Relaxed structures from a DFT study of SiCl2N(CH3)2 adsorbed on Si-terminated C54-TiSi2(111)

They can include metastable forms and reference structures, such as a clean host or a free molecule. Learned potentials proposed many of the starting structures, and made any amorphous part.

A slab (C2Cl2H6NSi49Ti24), relaxed in rev-vdW-DF2 with the first 30 atoms held:
84
Lattice="11.8869 0 0 -3.2621 11.4608 0 0 0 25" pbc="T T F"
Si 0.07 2.651 6
Si 6.014 2.651 6
Si 2.945 6.471 6
Si 8.889 6.471 6
Si -0.123 10.292 6
Si 5.82 10.292 6
Si 3.042 1.896 6.934
Si 8.986 1.896 6.934
Si -0.026 5.716 6.934
Si 5.917 5.716 6.934
Si 2.849 9.536 6.934
Si 8.792 9.536 6.934
Ti 5.072 0.384 7.256
Ti 11.016 0.384 7.256
Ti 2.004 4.204 7.256
Ti 7.947 4.204 7.256
Ti -1.065 8.024 7.256
Ti 4.879 8.024 7.256
Ti -0.968 3.448 8.19
Ti 4.975 3.448 8.19
Ti 1.907 7.269 8.19
Ti 7.85 7.269 8.19
Ti -1.162 11.089 8.19
Ti 4.782 11.089 8.19
Si 1.062 1.936 8.512
Si 7.005 1.936 8.512
Si 3.937 5.757 8.512
Si 9.88 5.757 8.512
Si 0.868 9.577 8.512
Si 6.812 9.577 8.512
Si 0.917 5.044 9.437
Si 4 1.211 9.461
Si 9.935 1.201 9.459
Si 6.875 5.035 9.461
Si 3.797 8.848 9.456
Si -2.141 8.851 9.459
Si 2.923 3.454 9.73
Si 8.871 3.453 9.736
Si -0.146 7.282 9.724
Si 5.792 7.272 9.735
Si 2.731 11.096 9.735
Si 8.668 11.09 9.734
Si -0.045 2.715 10.526
Si 5.904 2.715 10.534
Si 8.771 6.52 10.544
Si -0.236 10.336 10.545
Si 5.692 10.334 10.547
Si 2.802 6.529 10.557
Ti 1.99 1.171 11.12
Ti 7.936 1.182 11.139
Ti -1.071 5.011 11.133
Ti 4.862 5.014 11.139
Ti 1.798 8.826 11.111
Ti 7.746 8.82 11.125
Ti 4.941 0.443 11.904
Ti 10.872 0.433 11.911
Ti 1.877 4.256 11.93
Ti 7.809 4.27 11.895
Ti -1.181 8.071 11.9
Ti 4.708 8.056 11.905
Si 3.809 2.731 12.25
Si 9.768 2.756 12.26
Si 0.847 6.583 12.25
Si 6.696 6.574 12.269
Si -2.316 10.372 12.251
Si 3.625 10.375 12.262
Si 0.212 2.574 12.864
Si 6.154 2.587 12.891
Si 9.04 6.42 12.904
Si 5.957 10.215 12.908
Si 0.012 10.263 12.909
Si 3.188 6.299 13.031
Si 2.012 4.255 14.48
H 4.944 4.532 14.711
N 3.184 5.713 14.923
H 5.212 6.199 15.291
C 4.547 5.323 15.361
H 1.71 7.166 15.426
Cl 0.288 4.799 15.591
Cl 2.768 2.677 15.664
C 2.682 6.81 15.789
H 3.404 7.641 15.755
H 4.517 4.955 16.397
H 2.57 6.454 16.824

A slab (C2Cl2H6NSi49Ti24), relaxed in rev-vdW-DF2 with the first 30 atoms held:
84
Lattice="11.8869 0 0 -3.2621 11.4608 0 0 0 25" pbc="T T F"
Si 0.07 2.651 6
Si 6.014 2.651 6
Si 2.945 6.471 6
Si 8.889 6.471 6
Si -0.123 10.292 6
Si 5.82 10.292 6
Si 3.042 1.896 6.934
Si 8.986 1.896 6.934
Si -0.026 5.716 6.934
Si 5.917 5.716 6.934
Si 2.849 9.536 6.934
Si 8.792 9.536 6.934
Ti 5.072 0.384 7.256
Ti 11.016 0.384 7.256
Ti 2.004 4.204 7.256
Ti 7.947 4.204 7.256
Ti -1.065 8.024 7.256
Ti 4.879 8.024 7.256
Ti -0.968 3.448 8.19
Ti 4.975 3.448 8.19
Ti 1.907 7.269 8.19
Ti 7.85 7.269 8.19
Ti -1.162 11.089 8.19
Ti 4.782 11.089 8.19
Si 1.062 1.936 8.512
Si 7.005 1.936 8.512
Si 3.937 5.757 8.512
Si 9.88 5.757 8.512
Si 0.868 9.577 8.512
Si 6.812 9.577 8.512
Si 3.784 8.855 9.442
Si 3.996 1.212 9.457
Si 9.944 1.205 9.461
Si 0.922 5.02 9.451
Si 6.876 5.033 9.463
Si -2.136 8.85 9.461
Si 8.869 3.449 9.739
Si 2.918 3.452 9.723
Si -0.141 7.273 9.726
Si 5.79 7.271 9.74
Si 2.728 11.101 9.729
Si 8.675 11.089 9.737
Si 5.897 2.702 10.545
Si 8.785 6.519 10.535
Si -0.243 10.344 10.545
Si 5.7 10.324 10.54
Si -0.056 2.694 10.552
Si 2.808 6.541 10.559
Ti 1.992 1.181 11.126
Ti 7.939 1.177 11.125
Ti -1.063 5.009 11.143
Ti 4.856 5.011 11.127
Ti 1.792 8.831 11.109
Ti 7.755 8.816 11.13
Ti 4.928 0.449 11.899
Ti 10.883 0.441 11.903
Ti 1.869 4.253 11.888
Ti 7.814 4.266 11.902
Ti -1.173 8.072 11.903
Ti 4.717 8.056 11.951
Si 3.827 2.745 12.241
Si 3.617 10.398 12.218
Si 9.769 2.746 12.265
Si 0.872 6.578 12.26
Si 6.683 6.564 12.262
Si -2.312 10.375 12.268
Si 0.22 2.611 12.918
Si 6.173 2.592 12.903
Si 9.016 6.44 12.896
Si 0.031 10.234 12.906
Si 5.962 10.237 12.892
Si 3.195 6.261 13.01
Si 4.677 7.845 14.509
H 5.361 4.993 14.68
N 3.665 6.26 14.923
H 3.862 4.17 15.201
C 4.472 5.08 15.32
H 1.821 7.179 15.457
Cl 3.568 9.306 15.57
H 1.91 5.413 15.735
C 2.469 6.361 15.793
Cl 6.366 7.636 15.767
H 4.794 5.186 16.366
H 2.775 6.549 16.833

A slab (C2Cl2H6NSi49Ti24), relaxed in rev-vdW-DF2 with the first 30 atoms held:
84
Lattice="11.8869 0 0 -3.2621 11.4608 0 0 0 25" pbc="T T F"
Si 0.07 2.651 6
Si 6.014 2.651 6
Si 2.945 6.471 6
Si 8.889 6.471 6
Si -0.123 10.292 6
Si 5.82 10.292 6
Si 3.042 1.896 6.934
Si 8.986 1.896 6.934
Si -0.026 5.716 6.934
Si 5.917 5.716 6.934
Si 2.849 9.536 6.934
Si 8.792 9.536 6.934
Ti 5.072 0.384 7.256
Ti 11.016 0.384 7.256
Ti 2.004 4.204 7.256
Ti 7.947 4.204 7.256
Ti -1.065 8.024 7.256
Ti 4.879 8.024 7.256
Ti -0.968 3.448 8.19
Ti 4.975 3.448 8.19
Ti 1.907 7.269 8.19
Ti 7.85 7.269 8.19
Ti -1.162 11.089 8.19
Ti 4.782 11.089 8.19
Si 1.062 1.936 8.512
Si 7.005 1.936 8.512
Si 3.937 5.757 8.512
Si 9.88 5.757 8.512
Si 0.868 9.577 8.512
Si 6.812 9.577 8.512
Si 3.984 1.208 9.464
Si 9.947 1.203 9.467
Si 0.926 5.032 9.464
Si 6.86 5.025 9.455
Si -2.168 8.856 9.451
Si 3.798 8.853 9.457
Si 8.859 3.444 9.733
Si 2.921 3.456 9.749
Si -0.148 7.271 9.735
Si 5.798 7.278 9.739
Si 2.726 11.094 9.729
Si 8.697 11.101 9.788
Si -0.041 2.7 10.55
Si 5.887 2.703 10.542
Si 2.83 6.524 10.532
Si 8.752 6.532 10.513
Si -0.276 10.302 10.462
Si 5.707 10.346 10.531
Ti 7.929 1.182 11.122
Ti -1.09 5.003 11.123
Ti 4.865 5.011 11.146
Ti 1.798 8.826 11.126
Ti 7.745 8.832 11.148
Ti 1.979 1.153 11.173
Ti 10.873 0.447 11.908
Ti 4.937 0.475 11.881
Ti 1.853 4.278 11.909
Ti 7.796 4.273 11.899
Ti -1.222 8.103 11.919
Ti 4.729 8.106 11.894
Si 9.747 2.748 12.252
Si 3.796 2.754 12.27
Si 0.699 6.574 12.284
Si 6.681 6.585 12.275
Si 3.585 10.395 12.264
Si -0.07 10.351 12.746
Si -2.535 10.25 12.799
Si 0.192 2.627 12.917
Si 6.14 2.625 12.904
Si 9.02 6.419 12.852
Si 3.034 6.469 12.893
Si 5.913 10.292 12.884
Si -1.18 8.274 14.453
H 7.735 8.461 14.669
N -2.435 9.723 14.758
H -1.019 11.255 15.224
C 8.144 9.267 15.293
H 7.441 10.114 15.291
H 0.534 0.195 15.563
Cl 0.511 8.887 15.597
C -1.969 10.858 15.601
Cl -1.871 6.755 15.8
H 8.268 8.896 16.32
H -1.83 10.526 16.641

A slab (C2Cl2H6NSi49Ti24), relaxed in rev-vdW-DF2 with the first 30 atoms held:
84
Lattice="11.8869 0 0 -3.2621 11.4608 0 0 0 25" pbc="T T F"
Si 0.07 2.651 6
Si 6.014 2.651 6
Si 2.945 6.471 6
Si 8.889 6.471 6
Si -0.123 10.292 6
Si 5.82 10.292 6
Si 3.042 1.896 6.934
Si 8.986 1.896 6.934
Si -0.026 5.716 6.934
Si 5.917 5.716 6.934
Si 2.849 9.536 6.934
Si 8.792 9.536 6.934
Ti 5.072 0.384 7.256
Ti 11.016 0.384 7.256
Ti 2.004 4.204 7.256
Ti 7.947 4.204 7.256
Ti -1.065 8.024 7.256
Ti 4.879 8.024 7.256
Ti -0.968 3.448 8.19
Ti 4.975 3.448 8.19
Ti 1.907 7.269 8.19
Ti 7.85 7.269 8.19
Ti -1.162 11.089 8.19
Ti 4.782 11.089 8.19
Si 1.062 1.936 8.512
Si 7.005 1.936 8.512
Si 3.937 5.757 8.512
Si 9.88 5.757 8.512
Si 0.868 9.577 8.512
Si 6.812 9.577 8.512
Si 9.922 1.227 9.433
Si 3.993 1.201 9.477
Si 0.933 5.027 9.463
Si 6.865 5.034 9.452
Si 3.8 8.845 9.456
Si -2.131 8.853 9.472
Si 2.924 3.452 9.743
Si 8.864 3.47 9.73
Si -0.136 7.274 9.744
Si 5.785 7.274 9.716
Si 2.74 11.099 9.733
Si 8.638 11.091 9.732
Si -0.06 2.691 10.523
Si 5.898 2.708 10.543
Si 2.823 6.527 10.549
Si 8.777 6.523 10.541
Si -0.21 10.332 10.495
Si 5.677 10.368 10.565
Ti 7.935 1.21 11.089
Ti -1.071 5.003 11.13
Ti 4.864 5.004 11.127
Ti 7.729 8.823 11.095
Ti 1.974 1.143 11.199
Ti 1.818 8.838 11.169
Ti 4.992 0.441 11.903
Ti 10.804 0.459 11.876
Ti 1.875 4.27 11.904
Ti 7.795 4.271 11.895
Ti -1.206 8.092 11.904
Ti 4.761 8.092 11.892
Si 6.71 6.566 12.204
Si 3.815 2.728 12.256
Si 9.736 2.762 12.276
Si 0.75 6.57 12.261
Si 3.787 10.424 12.3
Si -2.494 10.3 12.573
Si -0.077 10.342 12.827
Si 0.182 2.623 12.871
Si 6.162 2.607 12.906
Si 3.094 6.441 12.911
Si 9.046 6.402 12.899
Si 6.167 10.065 13.017
Si 8.584 10.364 14.805
H 7.204 7.75 14.924
N 6.776 9.839 14.956
H 9.235 0.325 15.33
H 5.508 8.181 15.278
C 6.559 8.455 15.461
H 4.873 10.419 15.672
C 5.914 10.771 15.743
Cl 0.112 0.708 15.847
Cl -2.29 9.02 16.053
H 6.779 8.402 16.538
H 6.227 10.783 16.797

A slab (C2Cl2H6NSi49Ti24), relaxed in rev-vdW-DF2 with the first 30 atoms held:
84
Lattice="11.8869 0 0 -3.2621 11.4608 0 0 0 25" pbc="T T F"
Si 0.07 2.651 6
Si 6.014 2.651 6
Si 2.945 6.471 6
Si 8.889 6.471 6
Si -0.123 10.292 6
Si 5.82 10.292 6
Si 3.042 1.896 6.934
Si 8.986 1.896 6.934
Si -0.026 5.716 6.934
Si 5.917 5.716 6.934
Si 2.849 9.536 6.934
Si 8.792 9.536 6.934
Ti 5.072 0.384 7.256
Ti 11.016 0.384 7.256
Ti 2.004 4.204 7.256
Ti 7.947 4.204 7.256
Ti -1.065 8.024 7.256
Ti 4.879 8.024 7.256
Ti -0.968 3.448 8.19
Ti 4.975 3.448 8.19
Ti 1.907 7.269 8.19
Ti 7.85 7.269 8.19
Ti -1.162 11.089 8.19
Ti 4.782 11.089 8.19
Si 1.062 1.936 8.512
Si 7.005 1.936 8.512
Si 3.937 5.757 8.512
Si 9.88 5.757 8.512
Si 0.868 9.577 8.512
Si 6.812 9.577 8.512
Si 9.927 1.223 9.446
Si 3.987 1.216 9.463
Si 0.934 5.026 9.462
Si 6.87 5.033 9.458
Si -2.144 8.856 9.469
Si 3.799 8.851 9.467
Si 2.929 3.463 9.743
Si 8.863 3.463 9.74
Si -0.146 7.264 9.723
Si 5.793 7.273 9.737
Si 2.732 11.099 9.735
Si 8.642 11.104 9.726
Si -0.044 2.684 10.532
Si 5.901 2.711 10.542
Si 2.827 6.537 10.549
Si 8.769 6.521 10.541
Si -0.225 10.339 10.485
Si 5.7 10.347 10.544
Ti 7.946 1.189 11.125
Ti -1.075 4.993 11.128
Ti 4.872 5.013 11.134
Ti 7.741 8.831 11.129
Ti 2.003 1.145 11.193
Ti 1.78 8.839 11.173
Ti 4.931 0.458 11.881
Ti 10.841 0.463 11.887
Ti 1.871 4.27 11.903
Ti 7.798 4.285 11.902
Ti -1.18 8.105 11.863
Ti 4.731 8.095 11.902
Si 0.742 6.559 12.236
Si 3.807 2.749 12.272
Si 9.736 2.759 12.283
Si 6.69 6.588 12.273
Si 3.62 10.406 12.274
Si -2.396 10.336 12.493
Si 0.181 2.631 12.887
Si 6.152 2.611 12.9
Si 3.08 6.419 12.912
Si 9.029 6.479 12.899
Si 5.959 10.237 12.907
Si 0.015 10.27 12.915
Si -2.154 10.51 14.819
H -0.481 8.12 14.994
N -0.32 10.246 14.996
H 3.503 0.823 15.222
H 1.157 8.762 15.3
C 0.085 8.911 15.507
H 1.548 11.095 15.479
C 0.481 11.305 15.654
Cl 0.729 0.83 15.839
Cl 8.79 9.048 15.962
H -0.099 8.841 16.59
H 0.284 11.328 16.737
